Relaxed point defects in AsSi2H4 (R-3)

Each is one defect in a periodic cell, named by the atoms that it adds and removes. Nearby atoms may have rearranged, and its site needn't be the most stable one. Unless it was free, the lattice is the bulk crystal's, which may come from another functional.

One Si vacancy (As12H48Si23), relaxed in r2SCAN:
83
Lattice="-11.8157 -6.8218 5.9539 -11.8157 6.8218 11.9078 -23.6314 0 0" pbc="T T T"
Si -10.768 -0.335 0.688
H -5.986 -0.519 0.802
Si -7.412 -0.898 0.993
Si -14.648 -0.186 1.947
H -11.139 -0.086 2.106
As -16.888 -0.496 2.635
H -13.72 -1.037 2.739
H -5.904 1.164 3.162
As -7.903 -1.353 3.259
H -19.631 -3.421 3.524
H -28.311 -1.516 3.482
Si -18.255 -3.967 3.682
Si -29.465 -2.44 3.657
H -8.158 1.767 3.781
Si -7.086 0.751 3.964
Si -16.268 -0.684 4.906
H -17.833 -3.756 5.091
H -29.482 -2.893 5.073
H -15.228 -1.728 5.108
Si -17.471 2.502 5.22
H -24.506 -4.963 5.418
H -18.628 1.58 5.387
As -15.408 1.402 5.606
H -27.385 -4.623 5.724
H -17.473 -1.06 5.692
As -20.596 -5.932 6.231
As -30.036 0.56 6.216
H -9.536 1.338 6.364
H -7.687 3.506 6.591
Si -29.964 2.89 6.652
H -32.737 -0.971 6.926
Si -32.234 0.421 7.07
Si -15.889 0.958 7.874
H -29.452 3.04 8.039
H -26.089 -5.583 8.107
H -17.326 0.644 8.091
H -17.746 3.83 8.083
H -13.323 -0.214 8.175
As -14.618 -0.926 8.525
H -15.553 2.172 8.663
H -31.47 -2.061 9.15
H -11.572 1.227 9.225
As -32.071 1.101 9.325
H -34.486 -1.055 9.58
H -17.188 -2.972 9.743
H -29.281 -3.836 9.769
H -29.545 -0.742 9.761
Si -34.224 0.365 9.932
Si -31.009 -0.907 9.966
Si -14.557 -0.206 10.779
H -14.157 1.218 10.918
Si -16.721 -2.803 11.144
H -38.978 -3.365 11.245
H -34.388 0.545 11.394
H -37.216 -1.045 11.532
As -16.761 -0.473 11.585
As -26.3 5.997 11.587
H -29.401 1.057 12.138
H -19.497 4.692 12.112
As -31.536 -1.344 12.226
H -22.379 5.023 12.421
H -28.331 -1.61 12.495
Si -29.512 -2.505 12.634
H -31.629 1.788 12.715
H -17.361 2.981 12.737
H -29.029 3.769 12.742
Si -30.617 0.717 12.924
Si -39.74 -0.655 13.846
H -38.661 -1.66 14.043
Si -17.389 2.53 14.153
Si -28.613 3.989 14.152
H -18.542 1.604 14.323
H -27.234 3.454 14.317
H -40.93 -1.08 14.631
As -38.95 1.452 14.572
H -33.166 1.088 15.074
As -30.003 0.518 15.194
H -32.637 -1.188 15.68
H -35.745 0.152 15.728
Si -32.25 0.235 15.876
Si -39.469 0.977 16.828
H -40.898 0.604 16.999
Si -36.121 0.395 17.145
